Relaxed structures: Fm-3m ScSe(100) on Immm Sr2PdO3(101)

7 cells of ScSe(100) on 4 of Sr2PdO3(101), with [013] along [1-3-1]; the film is strained by +3.6% and −1.8% in the plane and +0.0% along its normal. The learned potential PET-MAD placed the film on the substrate, for up to three pairs of terminations. DFT then relaxed up to 6 Å on each side of the interface, with the rest of the substrate held and the rest of the film rigid, and the same atoms of each slab alone.

The interface (84 O, 28 Pd, 35 Sc, 35 Se and 56 Sr atoms), relaxed in r2SCAN+rVV10:
238
Lattice="5.9887 6.6274 0 -9.9811 6.6274 0 0 0 50.4" pbc="T T F"
Sr 0.002 1.306 7.141
Sr -5.986 7.934 7.141
Sr -1.994 7.934 7.141
Sr 1.999 7.934 7.141
O -3.987 3.559 7.764
O 0.006 3.559 7.764
O -5.983 10.187 7.764
O -1.991 10.187 7.764
Pd -7.983 5.551 8.039
Pd -3.991 5.551 8.039
Pd 0.001 5.551 8.039
Pd 3.994 5.551 8.039
O -5.988 5.752 8.243
O -1.996 5.752 8.243
O 1.997 5.752 8.243
O -3.992 12.379 8.243
O -7.984 7.626 8.497
O -3.991 7.626 8.497
O 0.001 7.626 8.497
O 3.994 7.626 8.497
Sr -1.993 3.42 9.285
Sr 1.999 3.42 9.285
Sr -3.989 10.047 9.285
Sr 0.003 10.047 9.285
Sr 0 0.325 10.389
Sr -5.989 6.952 10.389
Sr -1.996 6.952 10.389
Sr 1.996 6.952 10.389
O -3.99 2.681 11.056
O 0.002 2.681 11.056
O -5.987 9.309 11.056
O -1.994 9.309 11.056
O -5.988 4.727 11.489
O -1.996 4.727 11.489
O 1.997 4.727 11.489
O -3.992 11.355 11.489
Pd -3.992 4.637 11.611
Pd 0.001 4.637 11.611
Pd 3.993 4.637 11.611
Pd -1.995 11.264 11.611
O -7.985 6.645 12.081
O -3.993 6.645 12.081
O 0 6.645 12.081
O 3.992 6.645 12.081
Sr -1.996 2.391 12.735
Sr 1.996 2.391 12.735
Sr -3.992 9.018 12.735
Sr 0 9.018 12.735
Sr -5.989 6.014 13.732
Sr -1.996 6.014 13.732
Sr 1.996 6.014 13.732
Sr -3.992 12.642 13.732
O 0 1.76 14.386
O -5.989 8.388 14.386
O -1.996 8.388 14.386
O 1.996 8.388 14.386
Pd -3.992 3.736 14.929
O -1.996 3.736 14.929
Pd 0 3.736 14.929
O 1.996 3.736 14.929
Pd -5.989 10.363 14.929
O -3.993 10.363 14.929
Pd -1.996 10.363 14.929
O 0 10.363 14.929
O -7.985 5.711 15.473
O -3.993 5.711 15.473
O 0 5.711 15.473
O 3.992 5.711 15.473
Sr -1.996 1.457 16.127
Sr -7.985 8.084 16.127
Sr -3.993 8.084 16.127
Sr 0 8.084 16.127
Sr -5.989 5.081 17.124
Sr -1.996 5.081 17.124
Sr 1.996 5.081 17.124
Sr -3.992 11.708 17.124
O 0 0.826 17.778
O -5.989 7.454 17.778
O -1.996 7.454 17.778
O 1.996 7.454 17.778
Pd -3.992 2.802 18.321
O -1.996 2.802 18.321
Pd 0 2.802 18.321
O 1.996 2.802 18.321
Pd -5.989 9.429 18.321
O -3.993 9.429 18.321
Pd -1.996 9.429 18.321
O 0 9.429 18.321
O -3.993 4.777 18.865
O 0 4.777 18.865
O 3.992 4.777 18.865
O -1.996 11.405 18.865
Sr -7.985 7.15 19.519
Sr -3.993 7.15 19.519
Sr 0 7.15 19.519
Sr 3.992 7.15 19.519
Sr -5.989 4.147 20.516
Sr -1.996 4.147 20.516
Sr 1.996 4.147 20.516
Sr -3.992 10.774 20.516
O -5.989 6.52 21.17
O -1.996 6.52 21.17
O 1.996 6.52 21.17
O -3.993 13.147 21.17
O -1.996 1.868 21.714
Pd 0 1.868 21.714
O -7.985 8.495 21.714
Pd -5.989 8.495 21.714
O -3.993 8.495 21.714
Pd -1.996 8.495 21.714
O 0 8.495 21.714
Pd 1.996 8.495 21.714
O -3.993 3.843 22.258
O 0 3.843 22.258
O -5.989 10.471 22.258
O -1.996 10.471 22.258
Sr -7.985 6.216 22.911
Sr -3.992 6.216 22.911
Sr 0 6.216 22.911
Sr 3.992 6.216 22.911
Sr -1.996 3.213 23.909
Sr 1.996 3.213 23.909
Sr -3.992 9.84 23.909
Sr 0 9.84 23.909
O -6.001 5.577 24.611
O -1.99 5.575 24.599
O 2.013 5.564 24.59
O -3.989 12.2 24.611
O -0.002 7.587 25.016
O 4.002 7.587 25.035
O -7.977 7.592 25.068
O -3.993 7.583 25.051
Pd 2 7.566 25.142
Pd 0.01 0.931 25.212
Pd -5.985 7.554 25.231
Pd -1.999 7.559 25.21
O -3.993 2.929 25.668
O 0.039 2.9 25.828
O -2.025 9.541 25.794
O -5.976 9.528 25.852
Sr -4 5.292 26.19
Sr 0.036 5.307 26.162
Sr 4.003 5.327 26.247
Sr -8.001 5.314 26.256
Sr -2.055 2.228 27.282
Sr -7.96 8.854 27.343
Sr -3.983 8.86 27.337
Sr 0.036 8.873 27.3
O -1.986 4.607 27.98
O -6.038 4.638 28.061
O 2.058 4.62 28.058
O -3.989 11.28 28.093
O 0.027 6.61 28.245
O -3.978 6.559 28.336
O -7.967 6.63 28.427
O 4.007 6.654 28.372
Pd -1.981 6.59 28.526
Pd 2.018 6.707 28.598
Pd -5.972 6.622 28.69
Pd 0.021 0.074 28.804
O 2.008 8.701 28.858
O -1.955 8.593 29.227
Sr 0.034 4.482 29.347
Sr -4.012 4.314 29.413
O -5.875 8.607 29.445
Sr 3.975 4.499 29.471
Sr -2.047 11.08 29.498
O 0.223 2.06 29.657
Sc -1.902 7.691 30.894
Sc -5.848 7.927 31.205
Sc 0.335 1.945 31.529
Se -8.128 6.447 32.139
Se 3.985 7.391 32.131
Se 0.382 8.453 32.095
Se -3.421 9.461 32.125
Se 2.855 3.63 32.207
Se -0.836 4.572 32.209
Se -4.476 5.581 32.199
Sc 1.609 6.091 32.487
Sc -3.225 3.113 32.59
Sc -4.59 11.813 32.614
Sc -0.831 10.775 32.651
Sc -0.808 4.612 34.94
Sc -4.544 5.508 34.936
Sc -8.259 6.437 34.934
Sc 3.993 7.401 34.898
Sc 0.375 8.421 34.868
Sc -3.313 9.402 34.923
Se 0.489 2.235 34.959
Sc 2.971 3.706 34.951
Se -2.086 6.98 34.988
Se -5.782 7.924 34.99
Se -3.193 3.186 35.133
Se 1.592 6.013 35.08
Se -4.652 11.713 35.148
Se -0.931 10.752 35.163
Sc 0.482 2.241 37.744
Sc -3.226 3.188 37.744
Se 2.906 3.661 37.744
Se -0.802 4.608 37.744
Se -4.509 5.555 37.744
Sc 1.622 6.028 37.744
Se -8.216 6.501 37.744
Sc -2.085 6.975 37.744
Se 4.046 7.448 37.744
Sc -5.792 7.921 37.744
Se 0.339 8.395 37.744
Se -3.368 9.342 37.744
Sc -0.944 10.762 37.744
Sc -4.651 11.709 37.744
Se 0.478 2.231 40.39
Se -3.229 3.178 40.39
Se 1.618 6.019 40.39
Se -2.089 6.965 40.39
Se -5.796 7.912 40.39
Se -0.948 10.752 40.39
Se -4.655 11.699 40.39
Sc 2.903 3.652 40.527
Sc -0.804 4.598 40.527
Sc -4.511 5.545 40.527
Sc -8.218 6.492 40.527
Sc 4.044 7.439 40.527
Sc 0.337 8.385 40.527
Sc -3.37 9.332 40.527
Sc 0.477 2.232 42.953
Sc -3.23 3.179 42.953
Sc 1.618 6.02 42.953
Sc -2.09 6.966 42.953
Sc -5.797 7.913 42.953
Sc -0.949 10.753 42.953
Sc -4.656 11.7 42.953
Se 2.902 3.651 43.301
Se -0.805 4.598 43.301
Se -4.513 5.545 43.301
Se -8.22 6.492 43.301
Se 4.043 7.438 43.301
Se 0.335 8.385 43.301
Se -3.372 9.332 43.301

The strained slab of Fm-3m ScSe(100) alone (35 Sc and 35 Se atoms), relaxed in r2SCAN+rVV10:
70
Lattice="5.9887 6.6274 0 -9.9811 6.6274 0 0 0 25.6" pbc="T T F"
Se 2.931 3.659 7.125
Se -0.777 4.605 7.125
Se -4.484 5.553 7.125
Se -8.191 6.499 7.125
Se 4.071 7.446 7.125
Se 0.364 8.393 7.125
Se -3.344 9.339 7.125
Sc 0.507 2.239 7.573
Sc -3.201 3.186 7.572
Sc 1.645 6.025 7.573
Sc -2.059 6.973 7.573
Sc -5.768 7.919 7.573
Sc -0.92 10.759 7.573
Sc -4.625 11.707 7.572
Sc 2.93 3.66 9.907
Sc -0.773 4.609 9.907
Sc -4.483 5.555 9.907
Sc -8.19 6.502 9.907
Sc 4.074 7.449 9.907
Sc 0.362 8.394 9.907
Sc -3.34 9.342 9.907
Se 0.508 2.241 10.155
Se -3.199 3.188 10.154
Se 1.65 6.029 10.155
Se -2.059 6.974 10.155
Se -5.766 7.923 10.154
Se -0.917 10.763 10.155
Se -4.626 11.708 10.154
Sc 0.51 2.247 12.807
Sc -3.197 3.194 12.807
Se 2.934 3.667 12.807
Se -0.773 4.614 12.807
Se -4.48 5.561 12.807
Sc 1.651 6.034 12.807
Se -8.187 6.508 12.807
Sc -2.056 6.981 12.807
Se 4.075 7.454 12.807
Sc -5.763 7.928 12.807
Se 0.368 8.401 12.807
Se -3.34 9.348 12.807
Sc -0.916 10.768 12.807
Sc -4.623 11.715 12.807
Se 0.506 2.238 15.454
Se -3.201 3.184 15.454
Se 1.647 6.025 15.454
Se -2.06 6.971 15.454
Se -5.767 7.918 15.454
Se -0.919 10.758 15.454
Se -4.627 11.705 15.454
Sc 2.932 3.658 15.59
Sc -0.775 4.604 15.59
Sc -4.482 5.551 15.59
Sc -8.19 6.498 15.59
Sc 4.073 7.445 15.59
Sc 0.366 8.392 15.59
Sc -3.342 9.338 15.59
Sc 0.506 2.239 18.017
Sc -3.201 3.185 18.017
Sc 1.647 6.026 18.017
Sc -2.061 6.972 18.017
Sc -5.768 7.919 18.017
Sc -0.92 10.759 18.017
Sc -4.627 11.706 18.017
Se 2.931 3.657 18.365
Se -0.777 4.604 18.365
Se -4.484 5.551 18.365
Se -8.191 6.498 18.365
Se 4.071 7.444 18.365
Se 0.364 8.391 18.365
Se -3.343 9.338 18.365
